Computed properties of MgAu2Se4 (I41/a)

This crystal was modelled from MgAu2O4 (I41/a; itself a constructed crystal) by replacing O by Se.

The geometry is from r2SCAN (500 eV cutoff) under symmetry constraints. Single-point runs followed with the hybrid HSE06. Values from PBEsol follow a separate relaxation.

Computing times, on virtual CPUs of a shared AMD EPYC server
Method | k-points | One run
r2SCAN | 5×5×5 | 2.5 min on 1 CPU
PBEsol | 5×5×5 | 65 s on 1 CPU
r2SCAN+D3(BJ) | 5×5×5 | 83 s on 1 CPU
HSE06 | 3×3×3 | 79 s on 2 CPUs
r2SCAN50 | 3×3×3 | 3.3 min on 4 CPUs
One run is the wall time to compute the 14-atom cell from scratch, at fixed geometry with those k-points, plus any analysis of its bands, orbitals and charges, which differs between methods.

Band gap (eV): r2SCAN gives 0.41, HSE06 gives 0.73, PBEsol gives 0.22
Formation energy (eV/atom): r2SCAN gives −0.453, PBEsol gives −0.382
Volume per atom (Å³): r2SCAN gives 22.35, PBEsol gives 21.65
Bulk modulus (GPa): PBEsol gives 62
Harmonic-mean electron mass (m_e): r2SCAN gives 0.748
Harmonic-mean hole mass (m_e): r2SCAN gives 0.81

In r2SCAN the gap is indirect; the valence edge is mainly Se p; the conduction edge is mainly Se p and Au d. r2SCAN50 typically makes a semiconductor's gap 2.2 eV too wide. The hybrid r2SCAN50 in a DFT program disagrees on the band gap, giving 2.47 eV.

At 0 K, r2SCAN finds it unstable, with imaginary vibration at the zone centre (down to 28i cm⁻¹), though PBEsol finds no imaginary vibration at the zone centre.

The crystal is tetragonal (I41/a). Its primitive cell in extended XYZ format, in Å:
14
Lattice="-3.5096 3.5096 6.3497 3.5096 -3.5096 6.3497 3.5096 3.5096 -6.3497" pbc="T T T"
Se 1.154 2.194 5.747
Se -1.154 1.316 10.127
Se 1.316 1.154 2.573
Se 2.194 -1.154 6.952
Se 2.356 1.316 -0.602
Se 4.663 2.194 3.777
Se 2.194 2.356 -3.777
Se 1.316 4.663 0.602
Mg 0 3.51 3.175
Mg 0 0 0
Au 0 1.755 7.937
Au 1.755 0 4.762
Au 3.51 1.755 1.587
Au 1.755 3.51 -1.587